Relaxed structures: Mg2AuZn3

In Mg2AuZn3, every Mg atom was replaced by Al or Cd. Each began in the structure of Mg2AuZn3, and the atoms and the lattice relaxed within its symmetry.

Mg2AuZn3 (R-3m), relaxed in PBEsol (VASP):
{"group": "R-3m", "cell": {"a": 5.11, "c": 13.031}, "sites": [["Au", "3a", 0, 0, 0], ["Mg", "6c", 0, 0, 0.374], ["Zn", "9d", 0, 0.5, 0.5]]}

Cd2AuZn3 (R-3m), relaxed in r2SCAN (VASP):
{"group": "R-3m", "cell": {"a": 5.274, "c": 12.748}, "sites": [["Au", "3a", 0, 0, 0], ["Cd", "6c", 0, 0, 0.3757], ["Zn", "9d", 0, 0.5, 0.5]]}

Cd2AuZn3 (R-3m), relaxed in PBEsol (VASP):
{"group": "R-3m", "cell": {"a": 5.238, "c": 12.662}, "sites": [["Au", "3a", 0, 0, 0], ["Cd", "6c", 0, 0, 0.3755], ["Zn", "9d", 0, 0.5, 0.5]]}

Al2AuZn3 (R-3m), held on the lattice of Mg2AuZn3, relaxed in r2SCAN (VASP):
{"group": "R-3m", "cell": {"a": 5.124, "c": 13.082}, "sites": [["Al", "6c", 0, 0, 0.3784], ["Au", "3a", 0, 0, 0], ["Zn", "9d", 0, 0.5, 0.5]]}

Al2AuZn3 (R-3m), held on the lattice of Mg2AuZn3, relaxed in PBEsol (VASP):
{"group": "R-3m", "cell": {"a": 5.11, "c": 13.031}, "sites": [["Al", "6c", 0, 0, 0.3771], ["Au", "3a", 0, 0, 0], ["Zn", "9d", 0, 0.5, 0.5]]}
